Relaxed point defects in InNbO3 (P1)

Each is one defect in a periodic cell, named by the atoms that it adds and removes. Nearby atoms may have rearranged, and its site needn't be the most stable one. Unless it was free, the lattice is the bulk crystal's, which may come from another functional.

Nb in place of one O atom (In16Nb17O47, charge +4, atomic moments summing to 0.7 μB), loosely relaxed in r2SCAN:
80
Lattice="7.4775 -4.3421 6.1965 0.0232 8.6981 6.178 -11.1991 2.1543 6.1638" pbc="T T T"
O 0.416 0.389 1.855
In -1.816 0.721 2.54
Nb 1.805 1.049 3.052
O 0.641 2.242 4.174
O 1.56 -0.435 4.306
O -6.714 2.111 4.288
O -3.884 1.726 4.375
Nb -2.459 0.406 5.302
O -0.66 4.104 5.596
O 3.341 -2.322 5.696
O -3.496 4.314 5.706
O -0.74 0.778 6.006
Nb -7.475 2.188 6.126
Nb 0.201 2.538 6.096
Nb 1.978 -1.167 6.179
Nb -3.92 2.541 6.187
Nb -1.857 5.626 6.233
O -4.12 0.216 6.47
O -0.419 6.829 6.498
O 5.657 -3.782 6.599
O 2.888 0.466 6.553
O 1.965 3.013 6.554
O -3.278 6.918 6.622
O -5.693 2.626 6.883
In -5.497 5.863 7.017
In 1.819 6.054 7.26
O -3.009 2.386 7.911
O 1.712 -1.56 8.048
O -0.257 2.66 8.038
O -9.345 4.938 8.007
O -1.924 4.944 8.03
O 4.256 2.401 8.053
O -7.988 2.492 8.063
In 1.854 3.139 9.213
Nb -1.754 3.224 9.18
In -11.047 6.355 9.184
In -6.968 -0.105 9.338
In 4.113 0.117 9.29
In -3.566 0.264 9.306
In -5.881 2.904 9.339
In -7.507 6.588 9.487
In -3.429 6.406 9.552
In 0.73 0.016 9.717
In -0.176 6.74 9.735
O -1.853 1.67 10.318
O -7.82 4.002 10.344
O -3.186 4.193 10.342
O -5.577 8.169 10.349
O 5.48 1.747 10.42
O -0.369 4.177 10.37
O 4.307 4.294 10.394
O -0.464 -0.298 11.838
O -3.282 -0.215 11.831
O -6.899 6.208 11.782
O -4.12 6.238 11.943
O -5.586 3.661 11.98
O 1.936 3.747 12.03
O 0.396 6.325 11.971
O -9.304 10.173 12.013
Nb -3.682 -2.071 12.151
Nb -3.73 4.324 12.22
Nb -7.418 4.372 12.233
Nb 3.763 4.384 12.233
Nb 0.021 4.373 12.27
Nb -5.605 7.644 12.33
Nb -1.75 1.127 12.366
O -3.248 2.421 12.64
O -0.365 2.446 12.648
In -5.322 1.225 12.669
O -7.024 8.941 12.667
O -1.826 4.824 12.769
In -1.921 6.973 13.486
O -4.128 4.664 14.223
O 3.413 4.903 14.216
O -5.665 7.086 14.214
O 0.563 4.644 14.254
Nb -5.557 5.367 15.311
Nb 1.912 5.378 15.358
In -2.08 4.868 15.687
O -4.046 6.188 16.507

Nb in place of one O atom (In16Nb17O47, charge +6, atomic moments summing to 0.8 μB), loosely relaxed in r2SCAN:
80
Lattice="7.4775 -4.3421 6.1965 0.0232 8.6981 6.178 -11.1991 2.1543 6.1638" pbc="T T T"
O 0.373 0.24 1.881
In -1.918 0.921 2.996
Nb 1.639 0.894 3.077
In 3.764 -2.061 3.453
O 1.759 -0.63 4.229
O 0.412 1.934 4.188
O -4.121 1.97 4.265
O -0.529 4.057 5.606
O 3.207 -2.434 5.723
O -3.384 4.221 5.775
O -1.84 1.586 6.04
Nb 3.716 1.904 5.966
Nb 0.111 2.303 6.13
Nb 1.651 -1.16 6.244
Nb -7.389 2.115 6.158
Nb -3.647 2.349 6.152
Nb -1.744 5.535 6.158
O 3.269 0.2 6.423
O 1.962 2.784 6.407
O -0.325 6.772 6.426
O 0.411 0.288 6.523
O -3.222 6.81 6.508
In 5.647 -0.893 6.734
O -3.954 0.263 6.659
O -5.537 2.47 6.689
In -5.094 5.794 6.735
In 1.88 5.969 7.181
In -1.664 -0.137 7.594
O 4.294 2.589 7.804
O -1.703 4.928 8.038
O 1.841 -1.542 8.135
O -0.331 2.523 8.089
O -7.887 2.695 8.116
Nb -7.403 4.801 8.133
O -9.435 4.881 8.09
O -3.239 2.59 8.166
In 1.858 3.223 9.211
Nb 5.496 3.238 9.155
Nb -1.717 3.331 9.208
Nb 1.969 -3.161 9.262
In -5.071 3.443 9.287
In 3.924 -0.001 9.405
In -10.822 6.464 9.413
In -4.263 0.055 9.573
In -3.765 6.692 9.566
In -7.589 7.392 9.621
In -0.466 6.539 9.723
In 0.64 0.158 9.955
O -7.871 4.198 10.205
O -1.687 1.666 10.427
O 5.558 1.72 10.356
O -3.215 4.161 10.378
O 4.209 4.214 10.361
O -5.619 8.235 10.446
O 0.527 -2.19 10.473
O -0.369 4.111 10.485
O -5.582 3.655 11.779
O -4.466 6.207 11.828
O -3.234 -0.277 11.867
O 1.922 3.591 12.108
O 0.435 6.142 12.064
O -9.28 10.235 12.113
O -0.318 -0.174 12.221
Nb -1.975 1.151 12.226
Nb -3.699 4.42 12.334
Nb 3.797 4.46 12.3
Nb 0.047 4.189 12.444
Nb -5.335 7.849 12.486
O -7.054 8.851 12.609
O -3.333 2.434 12.662
O 5.65 4.841 12.747
O -1.861 4.772 12.787
O -0.411 2.31 13.077
O -4.145 4.754 14.223
O 3.344 4.764 14.285
O -5.539 7.174 14.26
O 0.543 4.621 14.355
In -2.085 5.474 15.286
O -4.139 6.356 16.485
Nb -3.689 6.52 18.365

Nb in place of one In atom (In15Nb17O48, charge +4), loosely relaxed in r2SCAN:
80
Lattice="7.4775 -4.3421 6.1965 0.0232 8.6981 6.178 -11.1991 2.1543 6.1638" pbc="T T T"
Nb -0.04 0.031 0.069
O 0.669 0.245 1.874
In -2.057 0.984 2.899
In 0.08 4.146 3.217
In 3.966 -2.104 3.8
O 2 -0.62 4.133
O -4.187 1.926 4.108
O 0.612 1.924 4.19
O -3.269 4.17 5.523
O -0.534 4.016 5.582
O 3.299 -2.405 5.796
O -1.924 1.51 5.846
Nb -3.669 2.351 5.837
Nb -7.537 2.302 5.886
Nb 0.081 2.186 5.995
Nb 3.737 2.205 6.211
Nb -1.747 5.488 6.181
Nb 1.831 -1.057 6.252
O 0.337 0.208 6.425
O 3.224 0.322 6.528
O -0.312 6.729 6.512
O -3.234 6.794 6.476
O -4.311 0.372 6.596
O -5.574 2.718 6.554
O 1.82 2.67 6.673
In 5.563 -0.721 6.807
In -5.704 5.807 7.011
In -1.861 -0.286 7.308
In 2.056 6.144 7.287
Nb -5.538 1.227 7.935
O -0.633 2.38 8.01
O -9.234 4.821 8.018
O -2.009 4.791 7.951
O 1.77 -1.604 8.051
O -3.6 2.324 8.115
O -7.539 2.403 8.136
O 4.219 2.621 8.096
Nb -2.024 3.069 9.115
In 1.713 3.245 9.099
Nb -9.008 3.166 9.18
In -3.419 6.322 9.316
In 3.905 0.397 9.407
In 0.624 0.123 9.534
In -7.747 6.524 9.554
In -0.178 7.046 9.65
In -3.81 0.002 9.919
O 0.488 -2.271 10.299
O -0.579 3.984 10.322
O -2.093 1.534 10.356
O 5.606 1.831 10.381
O -7.885 4.186 10.414
O -3.292 4.172 10.362
O 4.233 4.383 10.387
O -5.721 8.229 10.416
O -0.397 -0.197 11.846
O 0.528 6.229 11.758
O -4.164 6.282 11.833
O -7.081 6.313 11.911
O -3.226 -0.301 11.963
O 1.876 3.677 11.994
O -5.604 3.702 12.112
Nb -0.063 4.405 12.113
O -9.222 10.156 12.05
Nb -3.722 4.346 12.222
Nb -5.577 7.476 12.239
Nb 3.701 4.271 12.286
Nb -1.834 1.191 12.412
O -0.417 2.439 12.644
O -3.27 2.455 12.734
O -1.853 4.837 12.767
O -6.867 9.101 12.825
O 5.66 4.782 12.867
O 0.487 4.636 14.149
O 3.314 4.7 14.23
O -4.158 4.85 14.206
O -5.572 7.34 14.239
In -1.954 5.071 15.229
Nb 1.811 5.308 15.281
Nb -5.496 5.556 15.384
O -4.109 6.457 16.567

Nb in place of one In atom (In15Nb17O48, charge +3, atomic moments summing to 0.8 μB), loosely relaxed in r2SCAN:
80
Lattice="7.4775 -4.3421 6.1965 0.0232 8.6981 6.178 -11.1991 2.1543 6.1638" pbc="T T T"
Nb -0.04 0.026 0.074
O 0.624 0.264 1.888
In -2.066 0.958 2.919
In 0.047 4.119 3.195
In 3.948 -2.054 3.836
O -4.174 1.915 4.112
O 1.969 -0.6 4.155
O 0.594 1.955 4.193
O -3.293 4.169 5.546
O -0.534 4.045 5.577
O 3.267 -2.399 5.807
O -1.897 1.543 5.835
Nb -7.544 2.28 5.926
Nb -3.672 2.34 5.857
Nb 0.076 2.213 6.009
Nb 3.741 2.216 6.203
Nb -1.765 5.493 6.177
Nb 1.807 -1.027 6.265
O 0.35 0.249 6.456
O -4.206 0.301 6.529
O 3.231 0.323 6.531
O -3.252 6.804 6.477
O -0.355 6.753 6.52
O -5.568 2.583 6.579
O 1.838 2.695 6.661
In 5.555 -0.735 6.764
In -5.688 5.852 7.025
In -1.978 -0.318 7.26
In 2.151 6.082 7.257
Nb -5.538 1.068 7.949
O -0.561 2.461 8.021
O -2.008 4.814 7.956
O -9.255 4.85 8.036
O 1.763 -1.582 8.067
O -3.489 2.315 8.076
O -7.64 2.405 8.099
O 4.232 2.623 8.085
Nb -2.018 3.071 9.108
In 1.661 3.209 9.107
Nb -9.038 3.173 9.184
In -3.383 6.325 9.336
In 3.874 0.414 9.408
In 0.547 0.087 9.522
In -7.739 6.526 9.56
In -0.133 6.984 9.597
In -3.788 0.02 9.945
O 0.492 -2.281 10.323
O -0.537 4.03 10.327
O -2.032 1.549 10.365
O 5.587 1.841 10.379
O -7.888 4.177 10.411
O -3.261 4.164 10.364
O 4.241 4.388 10.392
O -5.71 8.204 10.377
O -4.159 6.261 11.805
O 0.505 6.259 11.782
O -0.372 -0.204 11.885
O -7.053 6.301 11.895
O -3.193 -0.307 11.963
O 1.873 3.69 12.007
O -9.249 10.165 12.038
O -5.596 3.703 12.105
Nb -0.058 4.424 12.12
Nb -3.722 4.336 12.229
Nb -5.546 7.497 12.209
Nb 3.706 4.29 12.286
Nb -1.809 1.19 12.419
O -3.264 2.446 12.722
O -0.406 2.45 12.658
O -1.854 4.832 12.782
O -6.937 9.03 12.769
O 5.649 4.811 12.855
O 0.485 4.656 14.162
O 3.312 4.715 14.229
O -4.159 4.858 14.2
O -5.56 7.358 14.227
In -1.969 5.059 15.239
Nb 1.811 5.33 15.288
Nb -5.506 5.57 15.387
O -4.115 6.44 16.572

In in place of one Nb atom (In17Nb15O48, charge -4), loosely relaxed in r2SCAN:
80
Lattice="7.4775 -4.3421 6.1965 0.0232 8.6981 6.178 -11.1991 2.1543 6.1638" pbc="T T T"
O 0.488 0.314 1.911
In -2.021 1.102 2.824
Nb 1.87 1.026 3.081
In 0.163 4.247 3.292
O 1.78 -0.542 4.221
O -4.199 1.902 4.255
O 0.527 2.055 4.266
O 3.235 -2.443 5.687
O -3.215 4.067 5.677
O -0.471 4.096 5.728
O -1.835 1.568 5.908
Nb -3.768 2.257 6.124
In -7.466 2.189 6.162
Nb -0.005 2.231 6.159
Nb 1.912 -1.015 6.272
In -1.834 -0.788 6.339
Nb -1.84 5.511 6.275
O -4.154 0.255 6.511
O 0.448 0.277 6.519
O 3.335 0.26 6.507
O -3.306 6.792 6.488
O -0.447 6.794 6.555
O 1.894 2.665 6.697
O -5.512 2.755 6.713
O 1.881 -1.595 8.081
O -3.224 2.446 8.11
O 4.224 2.475 8.127
O -0.382 2.605 8.121
O -9.374 4.915 8.089
O -1.935 4.933 8.101
O -7.821 2.535 8.241
In -5.75 3.322 9.008
In 1.756 3.281 9.049
Nb -1.878 3.211 9.273
Nb 5.607 3.217 9.291
Nb -5.642 9.735 9.283
In 3.835 6.42 9.405
In 0.241 -0.068 9.55
In 3.862 0.081 9.463
In -3.676 0.159 9.454
In -3.627 6.39 9.505
In -7.435 6.616 9.488
In 0.035 6.671 9.492
O 0.469 -2.285 10.281
O -1.923 1.647 10.405
O 5.579 1.646 10.423
O -7.934 4.118 10.445
O -0.434 4.108 10.436
O -3.194 4.205 10.435
O 4.264 4.191 10.433
O -5.647 8.164 10.41
O -3.241 -0.268 11.91
O -0.422 -0.142 11.859
O -6.95 6.227 11.892
O -4.203 6.24 11.892
O 0.492 6.272 11.911
O -9.381 10.173 11.944
O -5.573 3.739 12.064
O 1.892 3.758 12.059
Nb -3.69 -2.121 12.288
Nb -7.455 4.406 12.308
Nb 0.019 4.431 12.311
Nb -1.773 1.114 12.442
In -5.493 1.369 12.374
Nb -3.705 4.381 12.37
Nb 3.755 4.409 12.353
In -9.264 7.897 12.43
In 1.846 1.344 12.493
Nb -5.563 7.676 12.463
O -3.293 2.442 12.677
O -0.41 2.462 12.734
O 5.632 4.85 12.848
O -1.832 4.869 12.832
O -7.059 8.846 12.763
O 0.494 4.635 14.287
O -4.123 4.708 14.299
O 3.351 4.762 14.285
O -5.588 7.084 14.292
In -1.889 5.522 15.336
O -4.171 6.278 16.6

In in place of one Nb atom (In17Nb15O48, charge -2), loosely relaxed in r2SCAN:
80
Lattice="7.4775 -4.3421 6.1965 0.0232 8.6981 6.178 -11.1991 2.1543 6.1638" pbc="T T T"
O 0.454 0.32 1.846
In -2.027 0.9 2.82
O 1.725 -0.546 4.16
O -4.193 1.889 4.173
O 0.504 2.082 4.171
O 3.221 -2.467 5.609
O -3.188 4.019 5.598
O -0.426 4.121 5.67
O -1.812 1.489 5.92
In -7.481 2.157 6.042
Nb -3.784 2.233 6.036
Nb 0.012 2.269 6.05
Nb 1.891 -0.989 6.218
Nb -1.857 5.521 6.22
O -4.107 0.21 6.448
O 3.355 0.225 6.431
O -3.37 6.745 6.406
O 0.441 0.276 6.494
O -0.489 6.785 6.549
O 1.895 2.621 6.625
O -5.516 2.692 6.645
In 5.72 -0.5 7.056
In -5.588 6.11 7.151
In -1.76 -0.273 7.33
In 1.968 6.143 7.25
O 1.895 -1.63 7.993
O -3.211 2.388 8.037
O -0.399 2.581 8.043
O -9.368 4.888 8.005
O -1.974 4.891 8.02
O 4.226 2.446 8.054
O -7.882 2.478 8.125
In -5.759 3.08 8.978
In 1.768 3.098 9.047
Nb -9.342 3.156 9.142
Nb -1.875 3.181 9.174
In -7.119 -0.08 9.547
In 3.744 0.133 9.543
In -10.862 6.466 9.511
In -3.425 6.44 9.578
In -7.585 6.747 9.636
In -0.137 6.791 9.63
In 0.473 -0.026 9.683
In -3.873 0.278 9.657
O 0.456 -2.252 10.174
O -1.941 1.63 10.34
O -3.209 4.211 10.347
O 4.26 4.209 10.344
O -5.692 8.154 10.341
O 5.567 1.63 10.359
O -7.927 4.11 10.352
O -0.438 4.13 10.356
O -3.214 -0.307 11.841
O -0.389 -0.155 11.79
O -6.941 6.198 11.819
O -4.228 6.206 11.806
O 0.479 6.269 11.847
O -9.411 10.022 12.02
O -5.575 3.639 12.072
O 1.873 3.669 12.057
Nb -3.713 -2.14 12.201
Nb -7.459 4.387 12.205
Nb -0.004 4.438 12.216
Nb -3.697 4.361 12.261
Nb 3.748 4.415 12.257
Nb -1.738 1.111 12.385
Nb -5.537 7.675 12.41
O -3.287 2.419 12.598
O -0.413 2.466 12.695
O -7.066 8.812 12.678
O 5.615 4.793 12.782
O -1.845 4.85 12.785
O 0.489 4.615 14.213
O -4.133 4.684 14.218
O 3.323 4.725 14.199
O -5.584 7.053 14.214
In -1.893 5.336 15.272
Nb -5.592 5.332 15.352
Nb 1.828 5.374 15.387
O -4.156 6.279 16.526
